Relaxed structures from a DFT study of interstitial Fe inside the layer in free-standing monolayer 2H-WS2

They can include metastable forms and reference structures, such as a clean host or a free molecule. Learned potentials proposed many of the starting structures, and made any amorphous part.

A slab (FeS72W36, net moment 2 μB), relaxed in HSE06:
109
Lattice="18.9535 0 0 -9.4768 16.4142 0 0 0 19" pbc="T T F"
Fe -0.001 0.001 7.4
S 3.172 1.834 8.446
S 15.778 1.833 8.446
S -0.002 1.94 8.354
S 9.475 12.751 8.446
S -7.799 15.446 8.354
S 7.795 15.446 8.354
S 6.326 1.825 8.473
S 9.475 1.824 8.481
S 12.623 1.825 8.473
S -1.592 4.579 8.467
S 1.588 4.579 8.467
S 4.742 4.57 8.473
S 7.897 4.562 8.48
S 11.052 4.562 8.48
S 14.208 4.57 8.473
S -3.162 7.303 8.48
S -0.002 7.303 8.479
S 3.158 7.303 8.48
S 6.315 7.297 8.481
S 9.475 7.294 8.48
S 12.634 7.297 8.481
S -4.735 10.028 8.48
S -1.58 10.033 8.483
S 1.576 10.033 8.483
S 4.731 10.028 8.48
S 7.89 10.023 8.473
S 11.059 10.023 8.473
S -6.309 12.75 8.467
S 6.305 12.749 8.467
S -3.155 12.765 8.479
S -0.002 12.766 8.483
S 3.151 12.764 8.479
S -4.719 15.503 8.467
S -1.576 15.501 8.48
S 1.571 15.501 8.48
S 4.715 15.503 8.467
W -0.002 0.001 9.952
W 3.169 0.017 10.008
W 6.321 0.001 10.034
W 9.475 0.001 10.04
W 12.628 0.001 10.034
W 15.78 0.017 10.008
W 1.597 2.74 10.008
W 4.74 2.739 10.021
W 7.897 2.738 10.038
W 11.053 2.738 10.038
W 14.209 2.739 10.021
W 17.352 2.74 10.008
W -3.164 5.477 10.034
W -0.002 5.473 10.027
W 3.16 5.477 10.034
W 6.318 5.474 10.038
W 9.475 5.473 10.04
W 12.632 5.474 10.038
W -4.74 8.209 10.04
W -1.582 8.209 10.04
W 1.578 8.209 10.04
W 4.736 8.208 10.04
W 7.895 8.207 10.038
W 11.054 8.207 10.038
W -6.317 10.939 10.034
W -3.16 10.943 10.04
W -0.002 10.944 10.043
W 3.156 10.943 10.04
W 6.313 10.939 10.034
W 9.475 10.939 10.021
W -4.74 13.68 10.027
W -1.581 13.679 10.04
W 1.576 13.679 10.04
W 4.736 13.68 10.027
W 7.903 13.661 10.008
W 11.046 13.661 10.008
S -0.002 1.801 11.524
S -7.92 15.516 11.524
S 7.916 15.516 11.524
S 3.156 1.825 11.571
S 6.312 1.827 11.59
S 9.475 1.826 11.598
S 12.638 1.827 11.59
S 15.793 1.824 11.571
S -1.58 4.551 11.581
S 1.576 4.552 11.581
S 4.736 4.557 11.59
S 7.895 4.561 11.597
S 11.055 4.561 11.597
S 14.214 4.556 11.59
S -3.161 7.295 11.598
S -0.002 7.29 11.594
S 3.157 7.295 11.598
S 6.317 7.296 11.598
S 9.475 7.297 11.597
S 12.633 7.296 11.597
S -4.742 10.033 11.598
S -1.582 10.032 11.6
S 1.578 10.032 11.6
S 4.738 10.033 11.598
S 7.899 10.035 11.59
S 11.051 10.035 11.59
S -6.327 12.774 11.581
S -3.167 12.771 11.594
S -0.002 12.768 11.6
S 3.162 12.771 11.594
S 6.323 12.774 11.581
S 9.475 12.769 11.571
S -4.749 15.507 11.581
S -1.583 15.504 11.598
S 1.579 15.504 11.598
S 4.745 15.507 11.581

A slab (FeS72W36), relaxed in HSE06:
109
Lattice="18.9535 0 0 -9.4768 16.4142 0 0 0 19" pbc="T T F"
S 7.628 15.347 7.538
S 12.615 1.832 7.841
S 14.209 4.556 7.843
S -3.154 7.295 7.829
S 12.621 7.286 7.83
S -4.735 10.034 7.829
S -1.573 10.034 7.834
S 1.579 10.021 7.844
S 4.728 10.004 7.844
S 7.894 10.008 7.841
S 11.051 10.027 7.843
S 6.272 12.7 7.796
S -0.008 12.771 7.844
S 3.132 12.751 7.817
S 1.551 15.506 7.844
S 4.658 15.495 7.796
S 9.439 1.831 7.891
S 15.834 1.881 7.861
S -1.548 4.549 7.926
S 7.863 4.539 7.917
S 11.031 4.554 7.857
S 0.011 7.29 7.876
S 3.166 7.278 7.9
S 6.305 7.258 7.891
S 9.46 7.275 7.857
S -6.31 12.798 7.926
S -3.157 12.778 7.876
S 9.546 12.772 7.861
S -1.591 15.516 7.9
S 6.257 1.832 7.992
S 4.716 4.502 7.992
S 1.591 4.559 7.968
S -4.733 15.512 7.968
S 0.037 1.784 8.184
S 3.097 1.787 8.18
S -7.913 15.554 8.185
Fe 9.037 16.161 8.952
W 7.857 13.667 9.298
W 6.289 16.385 9.298
W 12.614 0.001 9.391
W 11.049 2.736 9.42
W 14.201 2.728 9.401
W 9.47 5.467 9.434
W 12.625 5.47 9.398
W 15.777 5.495 9.408
W -1.585 8.222 9.4
W 1.58 8.229 9.432
W 4.742 8.218 9.437
W 7.894 8.2 9.42
W 11.05 8.199 9.398
W 14.209 8.203 9.381
W -3.148 10.93 9.4
W 0.004 10.945 9.398
W 3.156 10.944 9.395
W 6.308 10.923 9.391
W 9.463 10.934 9.401
W 12.647 10.915 9.408
W -1.56 13.668 9.432
W 1.58 13.675 9.395
W 4.716 13.665 9.356
W 0.012 16.412 9.437
W 7.893 2.732 9.493
W 17.336 2.786 9.544
W 0.008 5.526 9.494
W 3.164 5.511 9.518
W 6.312 5.469 9.493
W 11.081 13.62 9.544
W -4.687 13.657 9.494
W -3.122 16.398 9.518
W 4.73 2.73 9.611
W 1.547 2.935 9.713
W -6.162 16.286 9.713
W 0.812 0.468 10.514
S 8.001 15.562 10.735
S 12.634 7.294 10.948
S 3.167 12.771 10.945
S 6.313 12.779 10.907
S 4.747 15.491 10.907
S 9.506 1.816 11.008
S 12.633 1.815 10.963
S 15.747 1.77 10.962
S 7.919 4.571 11.031
S 11.065 4.562 10.975
S 14.197 4.558 10.956
S -1.651 4.673 11.023
S -3.179 7.32 10.952
S 6.326 7.324 11.008
S 9.483 7.301 10.975
S -0.022 7.374 11.001
S 3.168 7.373 11.02
S -4.727 10 10.952
S -1.574 10.034 10.959
S 7.888 10.033 10.963
S 11.046 10.016 10.956
S 1.582 10.059 10.969
S 4.736 10.057 10.97
S -6.255 12.647 11.023
S -3.101 12.708 11.001
S 0.026 12.754 10.969
S 9.407 12.752 10.962
S -1.507 15.471 11.02
S 1.601 15.487 10.97
S 6.365 1.81 11.1
S 4.751 4.606 11.1
S 3.133 1.809 11.215
S 1.59 4.792 11.159
S -4.532 15.395 11.159
S -0.092 2.336 11.462
S -7.499 15.166 11.462

A slab (FeS72W36, charge -1, net moment 1 μB), relaxed in r2SCAN+rVV10:
109
Lattice="19.0199 0 0 -9.5099 16.4717 0 0 0 19" pbc="T T F"
S 0.109 2.301 7.687
S 7.572 15.228 7.687
S 15.831 1.842 7.883
S -1.59 4.758 7.936
S 4.595 15.47 7.936
S 12.644 1.82 7.99
S 11.084 4.582 8.041
S 14.256 4.612 7.99
S 1.643 4.678 8.042
S -3.174 7.38 8.044
S 6.28 12.71 8.042
S 1.532 15.531 8.044
S 3.216 1.819 8.056
S 6.35 1.83 8.075
S 9.493 1.825 8.053
S 4.772 4.588 8.083
S 7.923 4.579 8.076
S 3.184 7.348 8.093
S 6.34 7.321 8.097
S 9.506 7.321 8.076
S 12.676 7.338 8.053
S 0.016 7.386 8.059
S 4.739 10.041 8.093
S 7.923 10.046 8.083
S -4.75 10.08 8.071
S -1.586 10.088 8.078
S 1.577 10.071 8.089
S 11.1 10.058 8.074
S -6.322 12.799 8.084
S -3.169 12.811 8.083
S -0.019 12.802 8.078
S 3.122 12.766 8.059
S 9.543 12.778 8.056
S -7.876 15.528 8.1
S -4.735 15.547 8.084
S -1.594 15.546 8.071
Fe 17.904 0.645 8.212
W -1.56 2.908 9.396
W 6.212 16.37 9.396
W 14.272 2.742 9.501
W 1.617 2.8 9.543
W 7.894 13.672 9.543
W 6.355 -0.001 9.64
W 4.768 2.749 9.635
W 7.933 2.746 9.633
W 11.098 2.741 9.589
W -3.167 5.526 9.567
W -0.004 5.542 9.585
W 3.19 5.52 9.645
W 9.517 5.487 9.628
W 12.686 5.49 9.589
W -4.758 8.247 9.622
W 11.099 8.229 9.633
W -1.586 8.258 9.629
W 6.325 10.949 9.645
W -6.332 10.969 9.64
W -3.17 10.985 9.646
W 9.514 10.969 9.635
W -7.902 13.705 9.649
W -1.588 13.725 9.646
W 1.566 13.717 9.629
W 4.708 13.704 9.585
W -6.309 16.463 9.649
W -0.01 16.469 9.622
W 3.141 16.453 9.567
W 6.35 5.491 9.652
W 4.757 8.235 9.667
W 7.93 8.228 9.652
W 1.588 8.253 9.653
W -0.007 10.986 9.652
W 3.157 10.971 9.653
W -4.742 13.719 9.652
W -9.381 16.397 9.72
S 15.907 1.798 10.947
S -0.014 1.897 11.04
S 7.86 15.536 11.04
S 12.725 1.831 11.107
S 14.287 4.537 11.107
S -1.591 4.59 11.121
S 4.739 15.555 11.121
S 6.35 1.833 11.2
S 9.535 1.833 11.179
S 3.152 1.855 11.169
S 1.574 4.584 11.152
S 4.761 4.572 11.209
S 7.944 4.57 11.202
S 11.122 4.56 11.163
S -3.176 7.314 11.171
S -0.009 7.326 11.193
S 3.166 7.327 11.226
S 6.351 7.315 11.222
S 9.525 7.308 11.202
S 12.69 7.299 11.179
S -4.753 10.056 11.203
S -1.591 10.066 11.211
S 1.574 10.073 11.222
S 4.748 10.066 11.226
S 7.931 10.063 11.209
S 11.098 10.056 11.2
S -6.326 12.784 11.208
S -3.165 12.809 11.216
S -0.003 12.817 11.211
S 3.161 12.817 11.193
S 6.328 12.817 11.152
S 9.48 12.816 11.169
S -4.725 15.559 11.208
S -1.575 15.561 11.203
S 1.588 15.565 11.171
S -7.789 15.479 11.313

A slab (FeS72W36, charge -2), relaxed in r2SCAN+rVV10:
109
Lattice="19.0199 0 0 -9.5099 16.4717 0 0 0 19" pbc="T T F"
S 0.081 2.263 7.685
S 7.591 15.27 7.684
S 15.865 1.821 7.91
S -1.586 4.765 7.909
S 4.591 15.463 7.909
S 3.207 1.809 8.043
S 9.499 1.823 8.032
S 12.66 1.816 7.978
S 11.093 4.576 8.022
S 14.267 4.599 7.978
S 1.631 4.671 8.021
S 12.681 7.334 8.032
S -3.172 7.38 8.025
S 0.013 7.389 8.036
S 6.28 12.724 8.021
S 3.117 12.766 8.036
S 9.547 12.79 8.043
S 1.532 15.529 8.025
S 6.348 1.827 8.054
S 4.767 4.583 8.059
S 7.926 4.576 8.052
S 3.18 7.347 8.066
S 6.34 7.321 8.069
S 9.51 7.319 8.052
S 4.737 10.044 8.066
S -4.75 10.081 8.051
S -1.589 10.09 8.055
S 1.573 10.073 8.063
S 7.924 10.052 8.059
S 11.102 10.061 8.054
S -6.321 12.803 8.069
S -3.171 12.812 8.065
S -0.023 12.802 8.055
S -7.886 15.534 8.104
S -4.739 15.544 8.069
S -1.595 15.545 8.051
Fe 17.892 0.651 8.282
W -1.551 2.956 9.408
W 6.175 16.337 9.408
W 14.29 2.731 9.496
W 1.601 2.793 9.521
W 7.892 13.689 9.521
W 4.766 2.746 9.613
W 7.935 2.743 9.609
W 11.105 2.735 9.57
W -3.155 5.53 9.553
W 3.185 5.521 9.618
W 6.349 5.489 9.624
W 9.521 5.484 9.604
W 12.693 5.487 9.57
W -0.016 5.551 9.567
W -4.756 8.248 9.602
W 4.755 8.236 9.638
W 7.931 8.229 9.624
W 11.101 8.228 9.609
W -1.585 8.265 9.609
W 1.587 8.257 9.628
W -6.33 10.97 9.621
W -3.17 10.985 9.626
W -0.01 10.987 9.629
W 3.153 10.969 9.628
W 6.321 10.953 9.618
W 9.514 10.971 9.613
W -7.893 13.705 9.642
W -4.739 13.717 9.638
W -1.589 13.724 9.626
W 1.56 13.712 9.608
W 4.694 13.71 9.567
W 3.143 16.439 9.553
W -6.305 16.455 9.642
W -3.155 16.468 9.621
W -0.011 16.467 9.602
W -9.388 16.401 9.725
S 15.92 1.789 10.941
S -0.013 1.904 11.042
S 7.854 15.531 11.042
S 12.729 1.825 11.093
S 3.147 1.858 11.148
S 14.293 4.535 11.093
S -1.588 4.621 11.134
S 1.572 4.584 11.126
S 11.125 4.558 11.14
S 6.326 12.818 11.126
S 9.474 12.817 11.148
S 4.714 15.536 11.134
S 6.35 1.834 11.177
S 9.536 1.831 11.157
S 4.758 4.574 11.18
S 7.944 4.569 11.175
S -3.174 7.321 11.152
S -0.007 7.336 11.172
S 3.166 7.328 11.198
S 6.35 7.315 11.192
S 9.525 7.307 11.175
S 12.692 7.298 11.157
S -4.753 10.055 11.183
S -1.591 10.069 11.191
S 1.573 10.073 11.198
S 4.747 10.066 11.197
S 7.928 10.064 11.18
S 11.096 10.055 11.177
S -6.322 12.778 11.196
S -3.162 12.807 11.199
S -0.006 12.815 11.191
S 3.154 12.81 11.171
S -4.718 15.557 11.196
S -1.575 15.56 11.183
S 1.582 15.56 11.152
S -7.776 15.47 11.316

A slab (FeS72W36, charge -2, net moment 2 μB), relaxed in r2SCAN+rVV10:
109
Lattice="19.0199 0 0 -9.5099 16.4717 0 0 0 19" pbc="T T F"
S 0.106 2.306 7.674
S 7.573 15.238 7.693
S 15.829 1.843 7.888
S -1.59 4.769 7.935
S 4.602 15.468 7.944
S 12.644 1.819 7.999
S 14.256 4.615 8
S 1.639 4.688 8.037
S 3.212 1.816 8.052
S 6.35 1.829 8.076
S 9.495 1.826 8.06
S 4.772 4.591 8.084
S 7.923 4.58 8.083
S 11.086 4.583 8.051
S 3.182 7.35 8.1
S 6.339 7.325 8.109
S 9.508 7.32 8.093
S 12.677 7.341 8.071
S -3.175 7.383 8.055
S 0.015 7.391 8.066
S 4.739 10.044 8.102
S 7.926 10.048 8.099
S -4.748 10.078 8.088
S -1.587 10.089 8.089
S 1.579 10.073 8.099
S 11.101 10.06 8.095
S 6.29 12.717 8.059
S -6.321 12.792 8.103
S -3.169 12.809 8.097
S -0.017 12.799 8.09
S 3.125 12.767 8.07
S 9.553 12.777 8.08
S -7.868 15.504 8.086
S -4.738 15.541 8.089
S -1.592 15.545 8.078
S 1.534 15.533 8.052
Fe 17.892 0.669 8.217
W -1.563 2.92 9.391
W 6.214 16.37 9.406
W 14.271 2.743 9.508
W 1.614 2.808 9.529
W 9.5 -0.001 9.629
W 4.766 2.749 9.631
W 7.931 2.747 9.637
W 11.098 2.743 9.597
W -3.163 5.526 9.575
W -0.005 5.545 9.586
W 3.186 5.517 9.646
W 9.518 5.478 9.639
W 12.686 5.488 9.601
W -4.752 8.247 9.638
W 11.099 8.233 9.65
W -1.587 8.261 9.64
W 1.567 13.722 9.638
W 4.711 13.707 9.596
W 7.896 13.694 9.561
W 3.145 16.448 9.575
W -6.32 16.459 9.645
W -3.157 16.469 9.642
W 6.348 5.488 9.656
W 4.75 8.238 9.675
W 7.93 8.231 9.664
W 1.589 8.256 9.661
W 6.324 10.942 9.659
W -6.327 10.961 9.66
W -3.167 10.983 9.661
W -0.005 10.98 9.663
W 3.158 10.97 9.663
W 9.514 10.966 9.654
W -7.886 13.714 9.675
W -4.742 13.718 9.664
W -1.585 13.728 9.655
W -9.403 16.295 9.712
S 15.914 1.802 10.948
S -0.016 1.851 10.99
S 12.726 1.83 11.115
S 14.29 4.535 11.116
S -1.585 4.588 11.127
S 1.568 4.577 11.15
S 7.838 15.53 11.078
S 4.74 15.555 11.133
S 6.344 1.834 11.2
S 9.532 1.833 11.184
S 3.141 1.857 11.156
S 4.757 4.568 11.208
S 7.939 4.567 11.208
S 11.123 4.558 11.174
S -3.172 7.311 11.184
S -0.007 7.324 11.198
S 3.164 7.322 11.231
S 6.346 7.312 11.227
S 9.523 7.302 11.212
S 12.693 7.296 11.191
S -4.746 10.052 11.221
S -1.588 10.066 11.224
S 1.577 10.072 11.232
S 4.745 10.065 11.237
S 7.929 10.062 11.223
S 11.097 10.055 11.219
S -6.317 12.781 11.229
S -3.161 12.812 11.226
S -0.001 12.817 11.218
S 3.163 12.819 11.201
S 6.329 12.815 11.162
S 9.484 12.815 11.186
S -4.732 15.565 11.209
S -1.576 15.564 11.208
S 1.588 15.569 11.179
S -7.784 15.493 11.326

A slab (FeS72W36, net moment 2 μB), relaxed in r2SCAN+rVV10:
109
Lattice="19.0199 0 0 -9.5099 16.4717 0 0 0 19" pbc="T T F"
S 3.17 1.83 7.445
S 6.337 1.831 7.427
S 9.51 1.831 7.42
S 12.684 1.831 7.427
S 15.85 1.829 7.445
S -1.584 4.568 7.435
S 1.584 4.567 7.435
S 4.755 4.571 7.427
S 7.925 4.575 7.421
S 11.096 4.575 7.421
S 14.266 4.571 7.427
S -3.17 7.319 7.42
S 0 7.315 7.423
S 3.17 7.319 7.42
S 6.341 7.32 7.42
S 9.51 7.321 7.421
S 12.679 7.32 7.42
S -4.756 10.067 7.42
S -1.585 10.065 7.417
S 1.586 10.065 7.417
S 4.757 10.066 7.42
S 7.928 10.068 7.428
S 11.092 10.068 7.427
S -6.346 12.816 7.435
S -3.174 12.814 7.423
S 0 12.812 7.417
S 3.175 12.814 7.423
S 6.346 12.815 7.435
S 9.51 12.811 7.445
S -4.761 15.559 7.435
S -1.586 15.557 7.42
S 1.587 15.557 7.42
S 4.763 15.559 7.435
S -0.001 1.813 7.485
S -7.939 15.566 7.485
S 7.941 15.564 7.485
W 0 0 9.047
W 3.184 0.013 9.011
W 6.346 0 8.988
W 9.511 0 8.982
W 12.675 0 8.988
W 15.839 0.014 9.011
W 1.604 2.747 9.011
W 4.759 2.747 9
W 7.927 2.746 8.985
W 11.094 2.746 8.985
W 14.261 2.747 9
W 17.416 2.75 9.011
W -3.172 5.495 8.988
W 0 5.491 8.994
W 3.173 5.494 8.988
W 6.342 5.491 8.985
W 9.51 5.49 8.983
W 12.679 5.491 8.985
W -4.755 8.236 8.982
W -1.585 8.237 8.982
W 1.585 8.236 8.982
W 4.755 8.235 8.982
W 7.925 8.234 8.985
W 11.095 8.234 8.985
W -6.337 10.977 8.988
W -3.169 10.98 8.982
W 0 10.981 8.98
W 3.169 10.98 8.982
W 6.338 10.976 8.989
W 9.51 10.976 9
W -4.754 13.726 8.994
W -1.584 13.726 8.982
W 1.584 13.726 8.982
W 4.755 13.725 8.994
W 7.93 13.707 9.012
W 11.088 13.709 9.011
S 9.51 1.829 10.546
S 7.927 4.576 10.547
S 11.093 4.576 10.547
S -3.17 7.327 10.547
S 0 7.327 10.548
S 3.171 7.326 10.547
S 6.34 7.321 10.546
S 9.51 7.318 10.547
S 12.681 7.321 10.546
S -4.75 10.062 10.547
S -1.583 10.067 10.544
S 1.584 10.066 10.544
S 4.75 10.062 10.547
S -3.164 12.808 10.548
S 0 12.809 10.544
S 3.165 12.808 10.548
S -1.579 15.554 10.547
S 1.58 15.554 10.547
S 3.184 1.837 10.577
S 6.35 1.83 10.553
S 12.67 1.83 10.553
S 15.837 1.838 10.578
S -1.594 4.594 10.559
S 1.595 4.592 10.558
S 4.76 4.584 10.553
S 14.26 4.583 10.553
S 7.921 10.057 10.553
S 11.1 10.057 10.553
S -6.329 12.794 10.558
S 6.329 12.793 10.56
S 9.51 12.796 10.578
S -4.733 15.555 10.559
S 4.736 15.556 10.558
S -0.001 1.941 10.671
S -7.828 15.502 10.671
S 7.83 15.5 10.672
Fe 0 -0.001 11.583

A slab (FeS72W36, net moment 2 μB), relaxed in HSE06:
109
Lattice="18.9535 0 0 -9.4768 16.4142 0 0 0 19" pbc="T T F"
S 3.159 1.823 7.429
S 6.314 1.825 7.41
S 9.478 1.824 7.402
S 12.641 1.825 7.41
S 15.796 1.823 7.429
S -1.578 4.55 7.419
S 1.578 4.549 7.419
S 4.738 4.554 7.41
S 7.897 4.559 7.402
S 11.057 4.559 7.402
S 14.216 4.555 7.409
S -3.159 7.294 7.402
S 0 7.288 7.406
S 3.159 7.293 7.402
S 6.318 7.294 7.402
S 9.477 7.295 7.402
S 12.635 7.295 7.402
S -4.74 10.032 7.402
S -1.58 10.031 7.4
S 1.58 10.03 7.4
S 4.739 10.032 7.402
S 7.9 10.033 7.409
S 11.052 10.034 7.409
S -6.325 12.772 7.419
S -3.164 12.77 7.406
S 0 12.767 7.4
S 3.165 12.77 7.406
S 6.325 12.772 7.419
S 9.477 12.767 7.428
S -4.747 15.506 7.419
S -1.58 15.503 7.402
S 1.582 15.503 7.402
S 4.748 15.506 7.419
S 0.001 1.799 7.476
S -7.917 15.514 7.476
S 7.919 15.514 7.476
W 0.001 -0.001 9.048
W 3.172 0.015 8.992
W 6.324 0 8.966
W 9.478 0 8.959
W 12.631 0 8.966
W 15.784 0.015 8.992
W 1.6 2.737 8.992
W 4.743 2.737 8.979
W 7.9 2.736 8.962
W 11.056 2.737 8.962
W 14.212 2.738 8.978
W 17.355 2.738 8.992
W -3.162 5.476 8.966
W 0 5.471 8.973
W 3.162 5.475 8.966
W 6.32 5.472 8.962
W 9.477 5.471 8.959
W 12.634 5.472 8.962
W -4.738 8.207 8.959
W -1.579 8.208 8.959
W 1.58 8.208 8.959
W 4.738 8.207 8.959
W 7.897 8.205 8.961
W 11.056 8.205 8.961
W -6.316 10.938 8.966
W -3.158 10.942 8.959
W 0 10.943 8.957
W 3.158 10.942 8.959
W 6.315 10.938 8.966
W 9.476 10.937 8.978
W -4.738 13.678 8.973
W -1.578 13.678 8.96
W 1.579 13.678 8.96
W 4.739 13.678 8.973
W 7.905 13.659 8.992
W 11.049 13.66 8.992
S 6.33 1.824 10.527
S 9.478 1.823 10.519
S 12.626 1.824 10.526
S -1.59 4.578 10.533
S 1.59 4.577 10.533
S 4.744 4.568 10.526
S 7.9 4.561 10.519
S 11.055 4.561 10.519
S 14.21 4.569 10.526
S -3.16 7.302 10.52
S 0 7.302 10.521
S 3.16 7.301 10.52
S 6.317 7.295 10.518
S 9.477 7.293 10.519
S 12.636 7.296 10.518
S -4.733 10.027 10.52
S -1.578 10.032 10.517
S 1.578 10.032 10.517
S 4.733 10.027 10.52
S 7.892 10.021 10.526
S 11.061 10.021 10.526
S -6.307 12.748 10.533
S 6.307 12.747 10.533
S -3.153 12.763 10.521
S 0 12.765 10.517
S 3.153 12.763 10.521
S -4.716 15.502 10.533
S -1.573 15.5 10.52
S 1.574 15.5 10.52
S 4.718 15.502 10.533
S 3.175 1.832 10.554
S 15.781 1.832 10.554
S 0 1.939 10.646
S 9.477 12.749 10.553
S -7.797 15.444 10.645
S 7.798 15.444 10.646
Fe 0 0 11.6

A slab (FeS72W36, charge +1, net moment 1 μB), relaxed in HSE06:
109
Lattice="18.9535 0 0 -9.4768 16.4142 0 0 0 19" pbc="T T F"
Fe 0.004 0.002 7.273
S 3.177 1.834 8.592
S 6.332 1.828 8.604
S 9.482 1.827 8.608
S 12.632 1.828 8.604
S 15.787 1.834 8.592
S 0.005 1.862 8.593
S -1.581 4.577 8.599
S 1.592 4.577 8.6
S 4.749 4.569 8.604
S 7.905 4.564 8.608
S 11.059 4.563 8.608
S 14.215 4.569 8.604
S -3.155 7.303 8.607
S 0.005 7.303 8.606
S 3.166 7.303 8.607
S 6.324 7.298 8.608
S 9.482 7.295 8.608
S 12.64 7.297 8.608
S -4.73 10.03 8.607
S -1.573 10.034 8.609
S 1.584 10.034 8.609
S 4.74 10.03 8.607
S 7.9 10.026 8.604
S 11.064 10.025 8.604
S -6.303 12.756 8.599
S -3.149 12.767 8.606
S 0.005 12.768 8.609
S 3.16 12.767 8.607
S 6.314 12.756 8.6
S 9.482 12.755 8.592
S -7.861 15.487 8.593
S -4.717 15.504 8.599
S -1.569 15.504 8.607
S 1.58 15.504 8.607
S 4.727 15.504 8.6
S 7.872 15.487 8.594
W 3.177 0.012 10.15
W 1.599 2.744 10.15
W 17.365 2.744 10.149
W 11.059 13.666 10.149
W 0.005 0.003 10.164
W 6.328 0.004 10.163
W 9.482 0.004 10.167
W 12.636 0.004 10.163
W 15.787 0.012 10.15
W 4.748 2.741 10.158
W 7.904 2.74 10.166
W 11.06 2.74 10.167
W 14.216 2.741 10.158
W -3.157 5.478 10.163
W 0.005 5.475 10.159
W 3.168 5.478 10.163
W 6.325 5.475 10.166
W 9.482 5.474 10.168
W 12.639 5.475 10.166
W -4.734 8.209 10.167
W -1.575 8.21 10.167
W 1.585 8.21 10.167
W 4.745 8.209 10.168
W 7.903 8.207 10.167
W 11.061 8.207 10.166
W -6.311 10.94 10.163
W -3.154 10.945 10.167
W 0.005 10.945 10.169
W 3.164 10.945 10.167
W 6.322 10.94 10.163
W 9.482 10.941 10.158
W -4.732 13.681 10.159
W -1.573 13.682 10.167
W 1.584 13.682 10.167
W 4.743 13.681 10.16
W 7.905 13.666 10.15
S 0.005 1.832 11.701
S 3.167 1.828 11.715
S 6.323 1.828 11.722
S 9.482 1.828 11.727
S 12.641 1.828 11.722
S 15.797 1.828 11.715
S -1.576 4.562 11.716
S 1.587 4.562 11.716
S 4.745 4.561 11.722
S 7.903 4.562 11.727
S 11.061 4.562 11.727
S 14.219 4.561 11.722
S -3.155 7.298 11.725
S 0.005 7.295 11.723
S 3.165 7.298 11.726
S 6.324 7.297 11.727
S 9.482 7.298 11.727
S 12.64 7.297 11.726
S -4.734 10.033 11.725
S -1.575 10.033 11.727
S 1.585 10.033 11.727
S 4.744 10.033 11.726
S 7.904 10.033 11.722
S 11.06 10.033 11.722
S -6.314 12.768 11.716
S -3.156 12.771 11.723
S 0.005 12.77 11.727
S 3.166 12.771 11.724
S 6.324 12.768 11.717
S 9.482 12.766 11.715
S -7.887 15.502 11.701
S -4.732 15.507 11.716
S -1.574 15.506 11.725
S 1.584 15.506 11.726
S 4.743 15.507 11.717
S 7.898 15.502 11.702

A slab (FeS72W36, net moment 2 μB), relaxed in HSE06:
109
Lattice="18.9535 0 0 -9.4768 16.4142 0 0 0 19" pbc="T T F"
Fe 18.942 0.007 7.261
S 3.166 1.842 8.594
S 6.315 1.833 8.618
S 9.465 1.831 8.621
S 12.615 1.833 8.618
S 15.764 1.841 8.594
S -0.011 1.877 8.58
S -1.598 4.578 8.613
S 1.574 4.579 8.613
S 4.733 4.573 8.618
S 7.888 4.567 8.622
S 11.042 4.567 8.622
S 14.197 4.573 8.618
S -3.172 7.306 8.62
S -0.012 7.308 8.618
S 3.149 7.306 8.62
S 6.306 7.302 8.62
S 9.465 7.299 8.621
S 12.624 7.302 8.62
S -4.747 10.035 8.62
S -1.59 10.038 8.621
S 1.567 10.038 8.622
S 4.724 10.035 8.62
S 7.883 10.028 8.618
S 11.047 10.028 8.617
S -6.323 12.762 8.613
S -3.165 12.77 8.618
S -0.012 12.772 8.622
S 3.142 12.77 8.618
S 6.299 12.762 8.613
S 9.465 12.751 8.594
S -7.868 15.486 8.58
S -4.737 15.509 8.613
S -1.587 15.508 8.62
S 1.564 15.508 8.621
S 4.713 15.509 8.613
S 7.845 15.486 8.581
W 18.943 0.007 10.145
W 3.158 0.029 10.16
W 6.311 0.007 10.175
W 9.465 0.008 10.18
W 12.62 0.007 10.175
W 15.772 0.029 10.16
W 1.592 2.741 10.16
W 4.729 2.744 10.17
W 7.89 2.744 10.179
W 11.041 2.744 10.179
W 14.201 2.744 10.171
W 17.338 2.74 10.16
W -0.012 5.481 10.169
W 3.15 5.482 10.175
W 6.31 5.481 10.179
W 9.465 5.478 10.181
W 12.621 5.481 10.179
W 15.781 5.482 10.175
W -1.59 8.215 10.179
W 1.567 8.215 10.179
W 4.728 8.213 10.18
W 7.885 8.209 10.179
W 11.045 8.209 10.179
W 14.202 8.213 10.179
W -3.169 10.95 10.179
W -0.012 10.95 10.18
W 3.146 10.95 10.179
W 6.304 10.945 10.175
W 9.465 10.946 10.17
W 12.626 10.946 10.175
W -4.748 13.684 10.169
W -1.591 13.684 10.179
W 1.567 13.684 10.179
W 4.725 13.684 10.169
W 7.9 13.665 10.16
W 11.03 13.665 10.16
S -0.011 1.824 11.704
S 3.152 1.834 11.73
S 6.306 1.832 11.733
S 9.465 1.831 11.739
S 12.625 1.832 11.733
S 15.778 1.834 11.73
S -1.591 4.56 11.724
S 1.568 4.561 11.724
S 4.728 4.565 11.733
S 7.886 4.566 11.739
S 11.044 4.566 11.739
S 14.202 4.565 11.733
S -3.17 7.302 11.736
S -0.012 7.299 11.734
S 3.147 7.302 11.737
S 6.307 7.302 11.739
S 9.465 7.302 11.739
S 12.624 7.302 11.739
S -4.75 10.038 11.736
S -1.591 10.038 11.738
S 1.568 10.038 11.738
S 4.727 10.038 11.737
S 7.887 10.037 11.732
S 11.043 10.037 11.732
S -6.335 12.776 11.724
S -3.174 12.775 11.734
S -0.012 12.774 11.738
S 3.15 12.775 11.735
S 6.312 12.776 11.724
S 9.465 12.767 11.73
S -7.915 15.513 11.704
S -4.755 15.512 11.724
S -1.592 15.509 11.737
S 1.568 15.509 11.737
S 4.732 15.512 11.725
S 7.892 15.513 11.704
